Relaxed structures: TlHBr2

In TlHBr2, a fraction x of the Br atoms was replaced by I. Every composition used one cell of 8 atoms with 4 of these sites, and the atoms and the lattice relaxed.

TlHBr2 (I4/mcm), relaxed in rVV10 (VASP):
{"group": "I4/mcm", "cell": {"a": 7.471, "c": 7.974}, "sites": [["Br", "8h", 0.163, 0.337, 0], ["H", "4d", 0, 0.5, 0], ["Tl", "4a", 0, 0, 0.25]]}

TlHBr2 (I4/mcm), relaxed in TPSS (VASP):
{"group": "I4/mcm", "cell": {"a": 7.51, "c": 8.319}, "sites": [["Br", "8h", 0.1619, 0.3381, 0], ["H", "4d", 0, 0.5, 0], ["Tl", "4a", 0, 0, 0.25]]}

Tl2H2IBr3 (Fmm2), relaxed in PBEsol (our DFT code):
{"group": "Fmm2", "cell": {"a": 8.006, "b": 10.632, "c": 10.571}, "sites": [["Br", "4a", 0, 0, 0.3248], ["Br", "8c", 0, 0.1611, 0.0082], ["H", "4a", 0, 0, 0.0069], ["H", "4a", 0, 0, 0.4779], ["I", "4a", 0, 0, 0.6671], ["Tl", "8b", 0.25, 0.25, 0.2535]]}

Tl2H2IBr3 (Fmm2), relaxed in rVV10 (VASP):
{"group": "Fmm2", "cell": {"a": 8.031, "b": 10.854, "c": 10.768}, "sites": [["Br", "4a", 0, 0, 0.325], ["Br", "8c", 0, 0.1595, 0.0082], ["H", "4a", 0, 0, 0.0063], ["H", "4a", 0, 0, 0.4749], ["I", "4a", 0, 0, 0.6648], ["Tl", "8b", 0.25, 0.25, 0.2562]]}

Tl2H2IBr3 (Fmm2), relaxed in TPSS (VASP):
{"group": "Fmm2", "cell": {"a": 8.472, "b": 10.911, "c": 10.996}, "sites": [["Br", "4a", 0, 0, 0.1689], ["Br", "8c", 0, 0.158, 0.4842], ["H", "4a", 0, 0, 0.0276], ["H", "4a", 0, 0, 0.4844], ["I", "4a", 0, 0, 0.8313], ["Tl", "8b", 0.25, 0.25, 0.2597]]}

TlHIBr (Ima2), relaxed in PBEsol (our DFT code):
{"group": "Ima2", "cell": {"a": 8.036, "b": 7.643, "c": 7.658}, "sites": [["Br", "4b", 0.25, 0.1783, 0.5877], ["H", "4b", 0.25, 0.0267, 0.7347], ["I", "4b", 0.25, 0.6591, 0.4229], ["Tl", "4a", 0, 0, 0.2547]]}

TlHIBr (Ima2), relaxed in rVV10 (VASP):
{"group": "Ima2", "cell": {"a": 8.064, "b": 7.814, "c": 7.816}, "sites": [["Br", "4b", 0.25, 0.1775, 0.5884], ["H", "4b", 0.25, 0.0297, 0.7306], ["I", "4b", 0.25, 0.6567, 0.4221], ["Tl", "4a", 0, 0, 0.2589]]}

TlHIBr (Ima2), relaxed in TPSS (VASP):
{"group": "Ima2", "cell": {"a": 8.504, "b": 7.802, "c": 8.002}, "sites": [["Br", "4b", 0.25, 0.177, 0.5976], ["H", "4b", 0.25, 0.0344, 0.7343], ["I", "4b", 0.25, 0.6594, 0.4274], ["Tl", "4a", 0, 0, 0.2407]]}

Tl2H2I3Br (Fmm2), relaxed in PBEsol (our DFT code):
{"group": "Fmm2", "cell": {"a": 8.109, "b": 11.008, "c": 10.97}, "sites": [["Br", "4a", 0, 0, 0.333], ["H", "4a", 0, 0, 0.0044], ["H", "4a", 0, 0, 0.4796], ["I", "4a", 0, 0, 0.6664], ["I", "8c", 0, 0.173, 0.0066], ["Tl", "8b", 0.25, 0.25, 0.2517]]}

Tl2H2I3Br (Fmm2), relaxed in rVV10 (VASP):
{"group": "Fmm2", "cell": {"a": 8.131, "b": 11.249, "c": 11.239}, "sites": [["Br", "4a", 0, 0, 0.334], ["H", "4a", 0, 0, 0.0045], ["H", "4a", 0, 0, 0.4755], ["I", "4a", 0, 0, 0.6652], ["I", "8c", 0, 0.1709, 0.0073], ["Tl", "8b", 0.25, 0.25, 0.2532]]}

Tl2H2I3Br (Fmm2), relaxed in TPSS (VASP):
{"group": "Fmm2", "cell": {"a": 8.521, "b": 11.296, "c": 11.292}, "sites": [["Br", "4a", 0, 0, 0.3374], ["H", "4a", 0, 0, 0.0069], ["H", "4a", 0, 0, 0.4752], ["I", "4a", 0, 0, 0.6685], ["I", "8c", 0, 0.1701, 0.0086], ["Tl", "8b", 0.25, 0.25, 0.2473]]}

TlHI2 (I4/mcm), relaxed in PBEsol (our DFT code):
{"group": "I4/mcm", "cell": {"a": 7.879, "c": 8.128}, "sites": [["H", "4d", 0, 0.5, 0], ["I", "8h", 0.1714, 0.3286, 0], ["Tl", "4a", 0, 0, 0.25]]}

TlHI2 (I4/mcm), relaxed in rVV10 (VASP):
{"group": "I4/mcm", "cell": {"a": 8.069, "c": 8.156}, "sites": [["H", "4d", 0, 0.5, 0], ["I", "8h", 0.1691, 0.3309, 0], ["Tl", "4a", 0, 0, 0.25]]}

TlHI2 (I4/mcm), relaxed in TPSS (VASP):
{"group": "I4/mcm", "cell": {"a": 8.069, "c": 8.518}, "sites": [["H", "4d", 0, 0.5, 0], ["I", "8h", 0.1687, 0.3313, 0], ["Tl", "4a", 0, 0, 0.25]]}
